Relaxed surfaces of MnPtCu (Pmm2)

Miller indices refer to the conventional cell with roughly a = 3.9 Å, b = 3.7 Å, c = 22.7 Å. A slab's termination, or an adsorbate's site, needn't be the most stable one. Unless it was free, the lattice is the bulk crystal's, which may come from another functional.

A (001) slab (16 Cu, 16 Mn and 16 Pt atoms), relaxed in r2SCAN with the first 36 atoms held:
48
Lattice="3.7012 0 0 0 3.8918 0 0 0 58.2416" pbc="T T F"
Mn 0 0 13.023
Pt 1.851 1.946 13.049
Cu 1.851 0 14.896
Cu 0 1.946 14.894
Pt 1.851 1.946 16.746
Mn 0 0 16.762
Pt 1.851 0 18.767
Mn 0 1.946 18.751
Mn 0 0 20.79
Pt 1.851 1.946 20.779
Pt 1.851 0 22.795
Mn 0 1.946 22.83
Mn 0 0 24.831
Pt 1.851 1.946 24.822
Cu 1.851 0 26.67
Cu 0 1.946 26.689
Cu 0 0 28.31
Cu 1.851 1.946 28.31
Cu 0 1.946 29.932
Cu 1.851 0 29.95
Mn 0 0 31.791
Pt 1.851 1.946 31.8
Pt 1.851 0 33.823
Mn 0 1.946 33.807
Mn 0 0 35.815
Pt 1.851 1.946 35.84
Cu 1.851 0 37.687
Cu 0 1.946 37.685
Pt 1.851 1.946 39.537
Mn 0 0 39.554
Mn 0 1.946 41.543
Pt 1.851 0 41.559
Mn 0 0 43.582
Pt 1.851 1.946 43.57
Pt 1.851 0 45.587
Mn 0 1.946 45.621
Cu 1.851 0 7.247
Cu 0 1.946 7.205
Mn 0 0 9.02
Pt 1.851 1.946 8.978
Pt 1.851 0 11.019
Mn 0 1.946 11.024
Mn 0 0 47.613
Pt 1.851 1.946 47.624
Cu 1.851 0 49.479
Cu 0 1.946 49.488
Cu 1.851 1.946 51.04
Cu 0 0 51.066

A (001) slab (16 Cu, 16 Mn and 16 Pt atoms), relaxed in r2SCAN with the first 36 atoms held:
48
Lattice="3.7012 0 0 0 3.8918 0 0 0 58.2425" pbc="T T F"
Mn 0 1.946 12.638
Pt 1.851 0 12.653
Mn 0 0 14.645
Pt 1.851 1.946 14.67
Cu 1.851 0 16.518
Cu 0 1.946 16.516
Mn 0 0 18.384
Pt 1.851 1.946 18.367
Pt 1.851 0 20.389
Mn 0 1.946 20.373
Mn 0 0 22.412
Pt 1.851 1.946 22.401
Pt 1.851 0 24.417
Mn 0 1.946 24.452
Pt 1.851 1.946 26.444
Mn 0 0 26.453
Cu 1.851 0 28.292
Cu 0 1.946 28.311
Cu 0 0 29.932
Cu 1.851 1.946 29.932
Cu 1.851 0 31.572
Cu 0 1.946 31.554
Mn 0 0 33.413
Pt 1.851 1.946 33.421
Pt 1.851 0 35.445
Mn 0 1.946 35.429
Mn 0 0 37.437
Pt 1.851 1.946 37.462
Cu 1.851 0 39.309
Cu 0 1.946 39.307
Mn 0 0 41.176
Pt 1.851 1.946 41.159
Pt 1.851 0 43.18
Mn 0 1.946 43.165
Mn 0 0 45.204
Pt 1.851 1.946 45.192
Cu 0 0 7.177
Cu 1.851 1.946 7.203
Cu 1.851 0 8.764
Cu 0 1.946 8.755
Mn 0 0 10.631
Pt 1.851 1.946 10.621
Pt 1.851 0 47.22
Mn 0 1.946 47.236
Mn 0 0 49.225
Pt 1.851 1.946 49.265
Cu 1.851 0 50.997
Cu 0 1.946 51.041
